Relaxed surfaces of Nb2Al2SiGe (Pmma)

Miller indices refer to the conventional cell with roughly a = 3.7 Å, b = 3.6 Å, c = 14.3 Å. A slab's termination, or an adsorbate's site, needn't be the most stable one. Unless it was free, the lattice is the bulk crystal's, which may come from another functional.

A (001) slab (4 Al, 2 Ge, 4 Nb and 2 Si atoms), relaxed in RPBE:
12
Lattice="3.7171 0 0 0 3.7454 0 0 0 26.8846" pbc="T T F"
Ge 0.929 0 7.379
Nb 2.788 1.873 7.808
Al 2.788 0 9.937
Al 0.929 1.873 9.947
Nb 0.929 0 12.127
Si 2.788 1.873 12.579
Si 0.929 1.873 14.305
Nb 2.788 0 14.757
Al 0.929 0 16.948
Al 2.788 1.873 16.938
Nb 0.929 1.873 19.077
Ge 2.788 0 19.505

A (001) slab with O added as an adsorbate (16 Al, 8 Ge, 16 Nb, 1 O and 8 Si atoms), relaxed in RPBE with the first 24 atoms held:
49
Lattice="0 7.4908 0 -7.4341 -3.7454 0 0 0 26.8846" pbc="T T F"
Ge -6.505 0 6.129
Ge -2.788 0 6.129
Ge -6.505 3.745 6.129
Ge -2.788 3.745 6.129
Nb -4.646 -1.873 6.558
Nb -4.646 1.873 6.558
Nb -0.929 1.873 6.558
Nb -0.929 5.618 6.558
Al -6.505 -1.873 8.697
Al -4.646 0 8.687
Al -0.929 0 8.687
Al -6.505 1.873 8.697
Al -2.788 1.873 8.697
Al -4.646 3.745 8.687
Al -0.929 3.745 8.687
Al -2.788 5.618 8.697
Nb -6.505 0 10.877
Nb -2.788 0 10.877
Nb -6.505 3.745 10.877
Nb -2.788 3.745 10.877
Si -4.646 -1.873 11.329
Si -4.646 1.873 11.329
Si -0.929 1.873 11.329
Si -0.929 5.618 11.329
Si -2.788 5.618 13.045
Si -6.506 -1.873 13.06
Si -6.504 1.873 13.06
Si -2.788 1.873 13.074
Nb -4.64 -0.005 13.504
Nb -0.936 -0.005 13.504
Nb -4.64 3.75 13.504
Nb -0.936 3.75 13.504
Al -4.631 -1.873 15.666
Al -6.505 0 15.684
Al -2.788 0.027 15.666
Al -4.662 1.873 15.67
Al -0.915 1.873 15.67
Al -6.505 3.746 15.684
Al -2.788 3.718 15.666
Al -0.945 5.618 15.664
Nb -6.468 -1.873 17.793
Nb -6.544 1.873 17.793
Nb -2.789 1.873 17.819
Ge -4.683 0.05 18.251
Ge -0.895 0.05 18.251
Ge -4.683 3.695 18.251
Ge -0.895 3.695 18.251
Nb -2.789 5.618 18.436
O -2.787 5.618 20.168

A (001) slab with O added as an adsorbate (16 Al, 8 Ge, 16 Nb, 1 O and 8 Si atoms), relaxed in RPBE with the first 24 atoms held:
49
Lattice="0 7.4908 0 -7.4341 -3.7454 0 0 0 26.8846" pbc="T T F"
Ge -6.505 0 6.129
Ge -2.788 0 6.129
Ge -6.505 3.745 6.129
Ge -2.788 3.745 6.129
Nb -4.646 -1.873 6.558
Nb -4.646 1.873 6.558
Nb -0.929 1.873 6.558
Nb -0.929 5.618 6.558
Al -6.505 -1.873 8.697
Al -4.646 0 8.687
Al -0.929 0 8.687
Al -6.505 1.873 8.697
Al -2.788 1.873 8.697
Al -4.646 3.745 8.687
Al -0.929 3.745 8.687
Al -2.788 5.618 8.697
Nb -6.505 0 10.877
Nb -2.788 0 10.877
Nb -6.505 3.745 10.877
Nb -2.788 3.745 10.877
Si -4.646 -1.873 11.329
Si -4.646 1.873 11.329
Si -0.929 1.873 11.329
Si -0.929 5.618 11.329
Si -6.505 -1.873 13.062
Si -6.506 1.873 13.067
Si -2.787 1.873 13.067
Si -2.787 5.618 13.062
Nb -4.646 -0.001 13.494
Nb -0.925 -0.001 13.499
Nb -4.646 3.74 13.508
Nb -0.934 3.744 13.499
Al -4.646 -1.873 15.659
Al -6.513 -0.002 15.675
Al -2.78 -0.002 15.675
Al -4.646 1.876 15.698
Al -0.92 1.871 15.678
Al -6.5 3.743 15.735
Al -2.793 3.743 15.735
Al -0.938 5.616 15.678
Nb -6.574 1.849 17.81
Nb -2.719 1.849 17.81
Nb -6.416 -1.853 17.859
Nb -2.876 5.637 17.859
Ge -4.646 0.117 18.039
Ge -0.912 -0.013 18.26
Ge -0.946 3.732 18.26
Ge -4.646 3.281 18.982
O -4.646 -2.337 19.128

A (001) slab (16 Al, 8 Ge, 16 Nb and 8 Si atoms), relaxed in RPBE with the first 24 atoms held:
48
Lattice="0 7.4908 0 -7.4341 -3.7454 0 0 0 26.8846" pbc="T T F"
Ge -6.505 0 6.129
Ge -2.788 0 6.129
Ge -6.505 3.745 6.129
Ge -2.788 3.745 6.129
Nb -4.646 -1.873 6.558
Nb -4.646 1.873 6.558
Nb -0.929 1.873 6.558
Nb -0.929 5.618 6.558
Al -6.505 -1.873 8.697
Al -4.646 0 8.687
Al -0.929 0 8.687
Al -6.505 1.873 8.697
Al -2.788 1.873 8.697
Al -4.646 3.745 8.687
Al -0.929 3.745 8.687
Al -2.788 5.618 8.697
Nb -6.505 0 10.877
Nb -2.788 0 10.877
Nb -6.505 3.745 10.877
Nb -2.788 3.745 10.877
Si -4.646 -1.873 11.329
Si -4.646 1.873 11.329
Si -0.929 1.873 11.329
Si -0.929 5.618 11.329
Si -6.505 -1.873 13.056
Si -6.505 1.873 13.056
Si -2.788 1.873 13.057
Si -2.788 5.618 13.059
Nb -4.645 0 13.505
Nb -0.93 0 13.505
Nb -4.645 3.746 13.505
Nb -0.93 3.746 13.505
Al -4.647 -1.873 15.684
Al -6.505 0 15.693
Al -2.788 0.001 15.69
Al -4.647 1.873 15.684
Al -0.93 1.873 15.684
Al -6.505 3.746 15.693
Al -2.788 3.745 15.69
Al -0.929 5.618 15.683
Nb -6.506 -1.873 17.817
Nb -6.506 1.873 17.817
Nb -2.789 1.873 17.817
Nb -2.789 5.618 17.815
Ge -4.647 0 18.247
Ge -0.93 0 18.247
Ge -4.647 3.745 18.247
Ge -0.93 3.745 18.247
